Relaxed structures from a DFT study of CHNH adsorbed on Si-terminated NiSi2(111)

They can include metastable forms and reference structures, such as a clean host or a free molecule. Learned potentials proposed many of the starting structures, and made any amorphous part.

A slab (CH2NNi36Si72), relaxed in rev-vdW-DF2 with the first 54 atoms held:
112
Lattice="11.5344 0 0 -5.7672 9.9891 0 0 0 27.5" pbc="T T F"
Si 0 2.22 6
Si 3.845 2.22 6
Si 7.69 2.22 6
Si -1.922 5.55 6
Si 1.922 5.55 6
Si 5.767 5.55 6
Si -3.845 8.879 6
Si 0 8.879 6
Si 3.845 8.879 6
Ni 1.922 1.11 6.785
Ni 5.767 1.11 6.785
Ni 9.612 1.11 6.785
Ni 0 4.44 6.785
Ni 3.845 4.44 6.785
Ni 7.69 4.44 6.785
Ni -1.922 7.769 6.785
Ni 1.922 7.769 6.785
Ni 5.767 7.769 6.785
Si 0 0 7.57
Si 3.845 0 7.57
Si 7.69 0 7.57
Si -1.922 3.33 7.57
Si 1.922 3.33 7.57
Si 5.767 3.33 7.57
Si -3.845 6.659 7.57
Si 0 6.659 7.57
Si 3.845 6.659 7.57
Si 1.922 1.11 9.139
Si 5.767 1.11 9.139
Si 9.612 1.11 9.139
Si 0 4.44 9.139
Si 3.845 4.44 9.139
Si 7.69 4.44 9.139
Si -1.922 7.769 9.139
Si 1.922 7.769 9.139
Si 5.767 7.769 9.139
Ni 0 0 9.924
Ni 3.845 0 9.924
Ni 7.69 0 9.924
Ni -1.922 3.33 9.924
Ni 1.922 3.33 9.924
Ni 5.767 3.33 9.924
Ni -3.845 6.659 9.924
Ni 0 6.659 9.924
Ni 3.845 6.659 9.924
Si 0 2.22 10.709
Si 3.845 2.22 10.709
Si 7.69 2.22 10.709
Si -1.922 5.55 10.709
Si 1.922 5.55 10.709
Si 5.767 5.55 10.709
Si -3.845 8.879 10.709
Si 0 8.879 10.709
Si 3.845 8.879 10.709
Si -1.891 3.31 12.27
Si 1.958 3.313 12.276
Si 5.804 3.332 12.269
Si -3.818 6.642 12.279
Si 0.028 6.638 12.272
Si 3.875 6.638 12.271
Si -5.736 9.963 12.278
Si -1.891 9.974 12.277
Si 1.948 9.971 12.273
Ni 3.901 2.221 13.044
Ni 3.871 8.852 13.047
Ni 0.034 2.199 13.058
Ni 7.719 2.209 13.057
Ni -1.89 5.52 13.064
Ni 1.954 5.529 13.059
Ni 5.792 5.547 13.096
Ni -3.811 8.853 13.068
Ni 0.031 8.854 13.059
Si 1.981 1.093 13.807
Si 5.806 1.089 13.847
Si 9.641 1.084 13.825
Si 0.035 4.414 13.857
Si 3.874 4.424 13.884
Si 7.716 4.425 13.867
Si -1.887 7.737 13.853
Si 1.956 7.746 13.858
Si 5.797 7.771 13.899
Si 0.07 2.167 15.419
Si 3.931 2.212 15.42
Si 7.733 2.201 15.437
Si 1.96 5.539 15.44
Si 0.049 8.838 15.433
Si 3.854 8.831 15.433
Si -1.875 5.482 15.451
Si 5.779 5.537 15.486
Si -3.788 8.828 15.468
Ni 2.063 1.055 16.07
Ni 9.649 1.068 16.105
Ni 5.831 1.078 16.154
Ni 0.06 4.362 16.168
Ni 3.844 4.397 16.209
Ni 7.711 4.418 16.172
Ni -1.864 7.693 16.157
Ni 1.951 7.738 16.169
Ni 5.792 7.788 16.223
Si 0.061 0.081 16.936
Si -1.885 3.279 16.903
Si 5.791 3.295 16.92
Si -3.814 6.637 16.907
Si 0.05 6.589 16.89
Si 3.874 6.636 16.928
Si -1.83 9.917 16.887
Si 1.985 9.963 16.888
Si 1.924 3.251 17.002
C 1.858 1.627 18.041
N 0.665 0.943 18.371
H 2.679 1.539 18.772
H 0.428 0.792 19.353

A slab (CH2NNi36Si72), relaxed in rev-vdW-DF2 with the first 54 atoms held:
112
Lattice="11.5344 0 0 -5.7672 9.9891 0 0 0 27.5" pbc="T T F"
Si 0 2.22 6
Si 3.845 2.22 6
Si 7.69 2.22 6
Si -1.922 5.55 6
Si 1.922 5.55 6
Si 5.767 5.55 6
Si -3.845 8.879 6
Si 0 8.879 6
Si 3.845 8.879 6
Ni 1.922 1.11 6.785
Ni 5.767 1.11 6.785
Ni 9.612 1.11 6.785
Ni 0 4.44 6.785
Ni 3.845 4.44 6.785
Ni 7.69 4.44 6.785
Ni -1.922 7.769 6.785
Ni 1.922 7.769 6.785
Ni 5.767 7.769 6.785
Si 0 0 7.57
Si 3.845 0 7.57
Si 7.69 0 7.57
Si -1.922 3.33 7.57
Si 1.922 3.33 7.57
Si 5.767 3.33 7.57
Si -3.845 6.659 7.57
Si 0 6.659 7.57
Si 3.845 6.659 7.57
Si 1.922 1.11 9.139
Si 5.767 1.11 9.139
Si 9.612 1.11 9.139
Si 0 4.44 9.139
Si 3.845 4.44 9.139
Si 7.69 4.44 9.139
Si -1.922 7.769 9.139
Si 1.922 7.769 9.139
Si 5.767 7.769 9.139
Ni 0 0 9.924
Ni 3.845 0 9.924
Ni 7.69 0 9.924
Ni -1.922 3.33 9.924
Ni 1.922 3.33 9.924
Ni 5.767 3.33 9.924
Ni -3.845 6.659 9.924
Ni 0 6.659 9.924
Ni 3.845 6.659 9.924
Si 0 2.22 10.709
Si 3.845 2.22 10.709
Si 7.69 2.22 10.709
Si -1.922 5.55 10.709
Si 1.922 5.55 10.709
Si 5.767 5.55 10.709
Si -3.845 8.879 10.709
Si 0 8.879 10.709
Si 3.845 8.879 10.709
Si 0.028 0.011 12.273
Si -1.874 3.292 12.273
Si 1.972 3.319 12.281
Si 5.804 3.311 12.28
Si -3.821 6.636 12.272
Si 0.037 6.627 12.271
Si 3.882 6.646 12.278
Si -1.899 9.983 12.272
Si 1.958 9.974 12.269
Ni -1.887 5.496 13.027
Ni -3.839 8.876 13.029
Ni 0.039 8.863 13.042
Ni 0.07 2.226 13.123
Ni 3.892 2.197 13.08
Ni 7.732 2.191 13.069
Ni 1.963 5.538 13.062
Ni 5.8 5.528 13.068
Ni 3.881 8.876 13.057
Si -1.901 7.738 13.713
Si 1.964 7.755 13.842
Si 5.794 7.752 13.847
Si 1.986 1.084 13.919
Si 5.814 1.086 13.862
Si 9.672 1.104 13.863
Si 3.877 4.417 13.872
Si 7.728 4.41 13.852
Si 0.048 4.454 13.928
Si -1.895 5.479 15.413
Si -3.846 8.848 15.411
Si 0.031 8.835 15.391
Si 3.895 8.875 15.436
Si 0.121 2.24 15.519
Si 3.922 2.19 15.487
Si 7.758 2.165 15.452
Si 1.992 5.529 15.462
Si 5.822 5.513 15.454
Ni -1.952 7.693 15.932
Ni 1.966 7.758 16.139
Ni 5.837 1.04 16.167
Ni 9.727 1.112 16.169
Ni 3.904 4.41 16.176
Ni 7.73 4.373 16.162
Ni 5.785 7.737 16.16
Ni 2.043 1.058 16.257
Ni 0.065 4.507 16.279
Si -1.857 3.336 16.898
Si 5.819 3.275 16.908
Si -3.787 6.629 16.865
Si 3.875 6.639 16.884
Si -5.678 9.949 16.898
Si 2.022 9.975 16.887
Si 1.992 3.315 16.969
Si -0.062 6.839 16.978
Si -1.816 9.787 16.954
N -0.29 7.951 18.503
C -0.898 9.138 18.489
H 0.355 7.797 19.288
H -0.701 9.787 19.354
